Relaxed structures: P-3m1 La2O3(0001) on P-3m1 Ba5Nb4O15(0001)

7 cells of La2O3(0001) on 3 of Ba5Nb4O15(0001), with [1-540] along [1-100]; the film is strained by −3.4% and −3.4% in the plane and +4.3% along its normal. The learned potential PET-MAD placed the film on the substrate, for up to three pairs of terminations. DFT then relaxed up to 6 Å on each side of the interface, with the rest of the substrate held and the rest of the film rigid, and the same atoms of each slab alone.

The interface (30 Ba, 42 La, 24 Nb and 153 O atoms), relaxed in r2SCAN+rVV10:
249
Lattice="0 10.0268 0 -8.6835 -5.0134 0 0 0 56" pbc="T T F"
Ba -8.682 -1.667 7.294
Ba -2.893 -1.667 7.294
Ba -5.788 3.347 7.294
O -7.272 -4.188 7.55
O -5.784 -1.636 7.554
O -7.212 0.81 7.553
O -4.378 0.825 7.55
O -1.423 0.81 7.553
O -8.678 3.378 7.554
O -2.889 3.378 7.554
O -4.318 5.823 7.553
O -1.483 5.839 7.55
Nb -5.789 0.001 8.368
Nb -0.001 0.001 8.368
Nb -2.895 5.015 8.368
Ba -5.79 -3.342 9.61
Ba -2.895 1.672 9.61
Ba -0.001 6.685 9.61
O -7.273 -0.859 9.864
O -4.302 -0.856 9.862
O -5.79 1.716 9.863
O -0.002 1.716 9.863
O -7.197 4.158 9.862
O -4.378 4.155 9.864
O -1.408 4.158 9.862
O -2.896 6.729 9.863
O -1.484 9.168 9.864
Nb -2.894 -1.67 10.908
Nb -5.789 3.344 10.908
Nb 0 3.344 10.908
O -7.236 -2.507 12.14
O -4.342 -2.507 12.14
Ba -5.789 0 12.14
O -2.894 0 12.14
Ba 0 0 12.14
O -7.236 2.507 12.14
O -4.342 2.507 12.14
O -1.447 2.507 12.14
O -5.789 5.013 12.14
Ba -2.894 5.013 12.14
O 0 5.013 12.14
O -1.447 7.52 12.14
Nb -5.789 -3.342 13.378
Nb -2.894 1.671 13.378
Nb 0 6.685 13.378
O -7.215 -4.165 14.402
O -5.789 -1.696 14.402
O -7.258 0.848 14.402
O -4.32 0.848 14.402
O -1.469 0.848 14.402
O -2.894 3.317 14.402
O -4.363 5.861 14.402
O -1.426 5.861 14.402
O 0 8.331 14.402
Ba -2.894 -1.671 14.596
Ba -5.789 3.342 14.596
Ba 0 3.342 14.596
Nb -5.789 0 15.873
Nb 0 0 15.873
Nb -2.894 5.013 15.873
O -7.215 -0.823 16.7
O -4.363 -0.823 16.7
O -1.426 -0.823 16.7
O -5.789 1.647 16.7
O 0 1.647 16.7
O -7.258 4.19 16.7
O -4.321 4.19 16.7
O -1.468 4.19 16.7
O -2.894 6.66 16.7
Ba -5.789 -3.342 17.178
Ba -2.894 1.671 17.178
Ba 0 6.685 17.178
Ba -2.894 -1.671 18.854
Ba -5.789 3.342 18.854
Ba 0 3.342 18.854
O -7.258 -4.19 19.332
O -5.789 -1.647 19.332
O -7.215 0.823 19.332
O -4.363 0.823 19.332
O -1.426 0.823 19.332
O -2.894 3.367 19.332
O -4.321 5.837 19.332
O -1.468 5.837 19.332
O 0 8.38 19.332
Nb -5.789 0 20.159
Nb 0 0 20.159
Nb -2.894 5.013 20.159
Ba -5.789 -3.342 21.436
Ba -2.894 1.671 21.436
Ba 0 6.685 21.436
O -7.258 -0.848 21.631
O -4.32 -0.848 21.631
O -1.469 -0.848 21.631
O -5.789 1.696 21.631
O 0 1.696 21.631
O -7.215 4.165 21.631
O -4.363 4.165 21.631
O -1.426 4.165 21.631
O -2.894 6.709 21.631
Nb -2.894 -1.671 22.654
Nb -5.789 3.342 22.654
Nb 0 3.342 22.654
O -7.236 -2.507 23.893
O -4.342 -2.507 23.893
Ba -5.789 0 23.893
O -2.894 0 23.893
Ba 0 0 23.893
O -7.236 2.507 23.893
O -4.342 2.507 23.893
O -1.447 2.507 23.893
O -5.789 5.013 23.893
Ba -2.894 5.013 23.893
O 0 5.013 23.893
O -1.447 7.52 23.893
Nb -8.676 1.684 25.128
Nb -2.909 1.673 25.129
Nb -5.783 6.672 25.127
O -5.806 -1.692 26.113
O -1.456 0.86 26.113
O -1.421 5.846 26.114
O -7.241 -4.122 26.179
O -7.281 0.805 26.178
O -4.324 0.894 26.179
O -8.643 3.299 26.178
O -2.844 3.32 26.177
O -4.401 5.835 26.178
Ba -2.895 -1.671 26.339
Ba 0 3.344 26.3
Ba -5.788 3.342 26.488
Nb -5.882 -0.085 27.638
Nb -0.03 0.125 27.639
Nb -2.772 4.976 27.64
O -4.397 -0.856 28.35
O -2.853 6.648 28.35
O -1.438 -0.779 28.351
O -7.172 -1.064 28.532
O -5.907 1.525 28.529
O -0.231 1.73 28.536
O -4.156 4.147 28.527
O -7.304 4.353 28.526
O -1.28 4.351 28.537
Ba -3.132 1.471 28.876
Ba -5.508 6.578 28.855
Ba -0.051 6.987 28.867
La -8.679 -1.668 30.393
O -6.872 -3.088 31.11
O -8.347 0.602 31.114
O -2.124 2.492 31.117
O -4.433 -0.152 31.443
O -3.413 6.258 31.451
O -0.8 8.946 31.45
O -5.78 3.345 31.577
La -6.224 1.158 32.111
La -3.664 4.055 32.113
La -7.451 4.825 32.109
La -4.973 -2.283 32.334
La -2.373 0.45 32.347
La -1.304 6.856 32.346
O -2.888 -1.667 33.742
O -4.012 1.962 33.727
O -7.861 2.501 33.726
O -5.467 5.572 33.722
O -6.388 -0.789 33.771
O -0.365 0.927 33.774
O -1.894 4.88 33.777
La -7.049 -3.117 35.278
La -8.235 0.461 35.282
La -2.058 2.66 35.282
La -5.781 3.342 35.282
La -4.54 -0.21 35.362
La -3.325 6.195 35.361
La -0.792 9.06 35.363
O -4.987 -2.37 36.032
O -8.674 -1.67 36.006
O -2.441 0.501 36.029
O -1.229 6.888 36.03
O -6.205 1.225 36.055
O -3.735 4.036 36.055
O -7.402 4.77 36.055
O -7.021 -3.102 37.831
O -4.54 -0.237 37.831
O -8.262 0.479 37.831
O -2.059 2.627 37.831
O -5.781 3.344 37.831
O -3.3 6.208 37.831
O -0.819 9.073 37.831
La -4.953 -2.386 38.547
La -8.675 -1.669 38.547
La -2.472 0.479 38.547
La -6.194 1.195 38.547
La -3.713 4.06 38.547
La -7.434 4.777 38.547
La -1.232 6.925 38.547
O -6.606 -0.953 40.111
O -0.403 1.196 40.111
O -4.125 1.912 40.111
O -7.846 2.628 40.111
O -1.644 4.777 40.111
O -5.365 5.493 40.111
O -2.884 8.358 40.111
La -7.021 -3.102 41.673
La -4.54 -0.237 41.673
La -8.261 0.479 41.673
La -2.058 2.628 41.673
La -5.78 3.344 41.673
La -3.299 6.209 41.673
La -0.818 9.073 41.673
O -4.953 -2.386 42.388
O -8.675 -1.67 42.388
O -2.472 0.479 42.388
O -6.194 1.195 42.388
O -3.713 4.06 42.388
O -7.434 4.776 42.388
O -1.232 6.925 42.388
O -7.02 -3.101 44.156
O -4.539 -0.237 44.156
O -8.26 0.48 44.156
O -2.058 2.628 44.156
O -5.779 3.344 44.156
O -3.298 6.209 44.156
O -0.817 9.074 44.156
La -4.955 -2.387 44.886
La -8.677 -1.671 44.886
La -2.474 0.478 44.886
La -6.196 1.194 44.886
La -3.715 4.059 44.886
La -7.436 4.775 44.886
La -1.234 6.924 44.886
O -2.881 -1.663 46.445
O -6.602 -0.947 46.445
O -0.4 1.202 46.445
O -4.121 1.918 46.445
O -7.843 2.634 46.445
O -1.64 4.783 46.445
O -5.362 5.499 46.445
La -7.022 -3.105 48.03
La -4.541 -0.24 48.03
La -8.263 0.476 48.03
La -2.06 2.625 48.03
La -5.782 3.341 48.03
La -3.301 6.206 48.03
La -0.82 9.071 48.03
O -4.953 -2.387 48.745
O -8.675 -1.671 48.745
O -2.472 0.478 48.745
O -6.194 1.194 48.745
O -3.713 4.059 48.745
O -7.434 4.775 48.745
O -1.232 6.923 48.745

The strained slab of P-3m1 La2O3(0001) alone (42 La and 63 O atoms), relaxed in r2SCAN+rVV10:
105
Lattice="0 10.0268 0 -8.6835 -5.0134 0 0 0 30.72" pbc="T T F"
O -7.022 -3.103 6.737
O -4.541 -0.238 6.738
O -8.263 0.478 6.739
O -2.06 2.626 6.737
O -5.782 3.343 6.738
O -3.301 6.207 6.74
O -0.82 9.072 6.739
La -4.955 -2.387 7.439
La -8.677 -1.671 7.44
La -2.474 0.478 7.439
La -6.196 1.194 7.439
La -3.715 4.058 7.44
La -7.436 4.775 7.439
La -1.234 6.923 7.44
O -6.608 -0.956 9.012
O -0.406 1.195 9.011
O -4.127 1.911 9.01
O -7.848 2.625 9.012
O -1.646 4.773 9.011
O -5.369 5.49 9.012
O -2.888 8.356 9.012
La -7.023 -3.105 10.571
La -4.542 -0.241 10.571
La -8.263 0.476 10.571
La -2.061 2.625 10.571
La -5.783 3.341 10.571
La -3.302 6.206 10.571
La -0.821 9.07 10.571
O -4.955 -2.389 11.293
O -8.677 -1.672 11.293
O -2.474 0.476 11.292
O -6.196 1.192 11.293
O -3.715 4.057 11.293
O -7.437 4.773 11.293
O -1.234 6.922 11.292
O -7.023 -3.105 13.083
O -4.542 -0.24 13.083
O -8.264 0.476 13.083
O -2.061 2.624 13.083
O -5.783 3.341 13.083
O -3.302 6.205 13.083
O -0.821 9.07 13.083
La -4.956 -2.389 13.799
La -8.677 -1.672 13.799
La -2.475 0.476 13.799
La -6.196 1.192 13.799
La -3.715 4.057 13.799
La -7.437 4.774 13.799
La -1.234 6.922 13.799
O -6.608 -0.956 15.363
O -0.406 1.193 15.363
O -4.127 1.909 15.363
O -7.849 2.625 15.363
O -1.646 4.774 15.363
O -5.368 5.49 15.363
O -2.887 8.355 15.363
La -7.023 -3.105 16.926
La -4.542 -0.24 16.926
La -8.263 0.476 16.926
La -2.061 2.625 16.926
La -5.782 3.341 16.926
La -3.301 6.206 16.926
La -0.82 9.07 16.926
O -4.955 -2.389 17.64
O -8.677 -1.673 17.64
O -2.474 0.476 17.64
O -6.196 1.192 17.64
O -3.715 4.057 17.64
O -7.436 4.773 17.64
O -1.234 6.922 17.64
O -7.022 -3.104 19.408
O -4.541 -0.24 19.408
O -8.262 0.477 19.408
O -2.06 2.625 19.408
O -5.781 3.341 19.408
O -3.3 6.206 19.408
O -0.819 9.071 19.408
La -4.957 -2.39 20.138
La -8.679 -1.674 20.138
La -2.476 0.475 20.138
La -6.198 1.191 20.138
La -3.717 4.056 20.138
La -7.438 4.772 20.138
La -1.236 6.921 20.138
O -6.605 -0.95 21.697
O -0.402 1.199 21.697
O -4.124 1.915 21.697
O -7.845 2.631 21.697
O -1.643 4.78 21.697
O -5.364 5.496 21.697
O -2.883 8.361 21.697
La -7.024 -3.108 23.282
La -4.543 -0.243 23.282
La -8.265 0.473 23.282
La -2.062 2.622 23.282
La -5.784 3.338 23.282
La -3.303 6.203 23.282
La -0.822 9.068 23.282
O -4.956 -2.39 23.997
O -8.677 -1.674 23.997
O -2.475 0.475 23.997
O -6.196 1.191 23.997
O -3.715 4.056 23.997
O -7.437 4.772 23.997
O -1.234 6.92 23.997
